Relaxed surfaces of TaSbO5 (C2/c)

Miller indices refer to the conventional cell with roughly a = 8.5 Å, b = 6.3 Å, c = 7.3 Å, beta = 115.0°. A slab's termination, or an adsorbate's site, needn't be the most stable one. Unless it was free, the lattice is the bulk crystal's, which may come from another functional.

A (11-2) slab (30 O, 6 Sb and 6 Ta atoms), relaxed in r2SCAN:
42
Lattice="5.2263 0 0 -0.6668 10.4616 0 0 0 23.6963" pbc="T T F"
O 3.26 9.048 7.538
O 0.975 6.499 7.644
O 3.619 1.152 8.334
O 0.946 1.219 8.379
O 1.092 3.941 8.426
Sb 2.144 7.827 8.539
O 3.623 6.444 8.595
O 0.583 9.036 8.609
Sb 2.35 2.499 8.708
Ta 4.327 10.176 8.758
Ta -0.066 5.454 8.933
O 3.71 3.824 9.417
O 1.16 6.738 9.96
O 3.061 8.839 10.038
O 2.281 2.334 10.635
O 0.057 0.037 10.717
O 4.835 5.205 11.003
Ta 3.524 3.695 11.636
O 5.014 2.513 11.726
O 2.193 5.022 11.749
Sb 1.212 1.227 11.848
Sb 0.878 6.458 11.848
O -0.436 7.894 11.948
O 1.969 10.403 11.97
Ta 3.459 9.222 12.06
O 2.148 7.711 12.693
O 2.367 2.418 12.98
O 0.142 0.121 13.061
O 3.922 4.077 13.659
O 0.596 6.179 13.736
O 3.273 9.093 14.279
Ta 1.822 7.463 14.764
Ta 2.655 2.74 14.938
Sb -0.593 10.418 14.989
O 1.173 3.881 15.087
O 3.36 6.472 15.102
Sb 4.839 5.089 15.157
O 1.477 1.236 15.317
O 0.665 8.975 15.27
O 4.03 1.303 15.362
O 0.781 6.418 16.052
O 3.723 3.869 16.158

A (11-2) slab with OH added as an adsorbate (1 H, 31 O, 6 Sb and 6 Ta atoms, net moment 1 μB), relaxed in r2SCAN with the first 26 atoms held:
44
Lattice="5.2263 0 0 -0.6668 10.4616 0 0 0 23.6963" pbc="T T F"
O 3.26 9.048 6.288
O 0.975 6.499 6.394
O 0.946 1.219 7.129
O 3.619 1.152 7.084
O 1.092 3.941 7.176
O 3.623 6.444 7.345
Sb 2.144 7.827 7.289
O 0.583 9.036 7.359
Sb 2.35 2.499 7.458
Ta 4.327 10.176 7.508
Ta -0.066 5.454 7.683
O 3.71 3.824 8.167
O 1.16 6.738 8.71
O 3.061 8.839 8.788
O 2.281 2.334 9.385
O 0.057 0.037 9.467
O 4.835 5.205 9.753
Ta 3.524 3.695 10.386
O 5.014 2.513 10.476
O 2.193 5.022 10.499
Sb 1.212 1.227 10.598
Sb 0.878 6.458 10.598
O -0.436 7.894 10.698
O 1.969 10.403 10.72
Ta 3.459 9.222 10.81
O 2.148 7.711 11.443
O 2.345 2.478 11.705
O 0.152 0.123 11.845
O 3.917 4.115 12.415
O 0.633 6.168 12.488
O 3.314 9.043 12.946
Ta 1.866 7.498 13.478
Ta 2.715 2.824 13.647
Sb 4.546 10.327 13.847
O 3.947 1.355 13.852
O 1.139 3.877 13.895
Sb 4.862 5.154 13.928
O 3.407 6.496 13.875
O 0.814 9.042 13.85
O 1.396 1.325 14.08
O 0.806 6.478 14.81
O 3.734 3.91 14.897
O 4.074 9.877 15.654
H -0.531 9.216 15.984

A (11-2) slab with OH added as an adsorbate (1 H, 31 O, 6 Sb and 6 Ta atoms, net moment 1 μB), relaxed in r2SCAN with the first 26 atoms held:
44
Lattice="5.2263 0 0 -0.6668 10.4616 0 0 0 23.6963" pbc="T T F"
O 3.26 9.048 6.288
O 0.975 6.499 6.394
O 0.946 1.219 7.129
O 3.619 1.152 7.084
O 1.092 3.941 7.176
O 3.623 6.444 7.345
Sb 2.144 7.827 7.289
O 0.583 9.036 7.359
Sb 2.35 2.499 7.458
Ta 4.327 10.176 7.508
Ta -0.066 5.454 7.683
O 3.71 3.824 8.167
O 1.16 6.738 8.71
O 3.061 8.839 8.788
O 2.281 2.334 9.385
O 0.057 0.037 9.467
O 4.835 5.205 9.753
Ta 3.524 3.695 10.386
O 5.014 2.513 10.476
O 2.193 5.022 10.499
Sb 1.212 1.227 10.598
Sb 0.878 6.458 10.598
O -0.436 7.894 10.698
O 1.969 10.403 10.72
Ta 3.459 9.222 10.81
O 2.148 7.711 11.443
O 2.352 2.42 11.734
O 0.115 0.174 11.826
O 3.946 3.977 12.418
O 0.627 6.123 12.484
O 3.215 9.124 12.896
Ta 2.702 2.772 13.675
O 3.327 6.298 13.663
Ta 1.926 7.518 13.707
Sb 4.516 10.338 13.738
O 1.17 3.803 13.91
Sb 4.877 5.105 13.856
O 0.553 8.969 13.961
O 1.369 1.246 14.104
O 3.911 1.226 14.175
O 3.762 3.852 14.872
O 0.727 6.374 14.877
O 2.752 8.314 15.291
H 3.394 7.761 15.749

A (11-2) slab (30 O, 6 Sb and 6 Ta atoms), relaxed in HSE06+D4 with the first 26 atoms held:
42
Lattice="5.2263 0 0 -0.6668 10.4616 0 0 0 23.6963" pbc="T T F"
O 3.26 9.048 6.288
O 0.975 6.499 6.394
O 0.946 1.219 7.129
O 3.619 1.152 7.084
O 1.092 3.941 7.176
O 3.623 6.444 7.345
Sb 2.144 7.827 7.289
O 0.583 9.036 7.359
Sb 2.35 2.499 7.458
Ta 4.327 10.176 7.508
Ta -0.066 5.454 7.683
O 3.71 3.824 8.167
O 1.16 6.738 8.71
O 3.061 8.839 8.788
O 2.281 2.334 9.385
O 0.057 0.037 9.467
O 4.835 5.205 9.753
Ta 3.524 3.695 10.386
O 5.014 2.513 10.476
O 2.193 5.022 10.499
Sb 1.212 1.227 10.598
Sb 0.878 6.458 10.598
O -0.436 7.894 10.698
O 1.969 10.403 10.72
Ta 3.459 9.222 10.81
O 2.148 7.711 11.443
O 2.364 2.419 11.718
O 0.145 0.12 11.796
O 3.921 4.076 12.392
O 0.596 6.182 12.472
O 3.283 9.094 13.011
Ta 1.821 7.464 13.498
Ta 2.65 2.741 13.667
Sb -0.59 10.421 13.711
O 1.176 3.884 13.807
O 3.348 6.467 13.821
Sb 4.837 5.089 13.878
O 1.467 1.246 14.042
O 0.664 8.986 14.002
O 4.022 1.286 14.08
O 0.766 6.418 14.77
O 3.728 3.87 14.873

A (11-2) slab with OH added as an adsorbate (1 H, 31 O, 6 Sb and 6 Ta atoms, net moment 1 μB), relaxed in HSE06+D4 with the first 26 atoms held:
44
Lattice="5.2263 0 0 -0.6668 10.4616 0 0 0 23.6963" pbc="T T F"
O 3.26 9.048 6.288
O 0.975 6.499 6.394
O 0.946 1.219 7.129
O 3.619 1.152 7.084
O 1.092 3.941 7.176
O 3.623 6.444 7.345
Sb 2.144 7.827 7.289
O 0.583 9.036 7.359
Sb 2.35 2.499 7.458
Ta 4.327 10.176 7.508
Ta -0.066 5.454 7.683
O 3.71 3.824 8.167
O 1.16 6.738 8.71
O 3.061 8.839 8.788
O 2.281 2.334 9.385
O 0.057 0.037 9.467
O 4.835 5.205 9.753
Ta 3.524 3.695 10.386
O 5.014 2.513 10.476
O 2.193 5.022 10.499
Sb 1.212 1.227 10.598
Sb 0.878 6.458 10.598
O -0.436 7.894 10.698
O 1.969 10.403 10.72
Ta 3.459 9.222 10.81
O 2.148 7.711 11.443
O 2.355 2.476 11.705
O 0.149 0.13 11.849
O 3.932 4.117 12.413
O 0.649 6.17 12.481
O 3.293 9.042 12.935
Ta 1.87 7.507 13.466
Ta 2.765 2.868 13.626
O 3.93 1.352 13.843
O 3.412 6.497 13.83
O 0.797 9.056 13.82
Sb 4.503 10.304 13.824
O 1.154 3.847 13.865
Sb 4.894 5.168 13.91
O 1.389 1.33 14.123
O 0.816 6.481 14.791
O 3.768 3.941 14.877
O 4.061 9.863 15.631
H -0.541 9.206 15.958
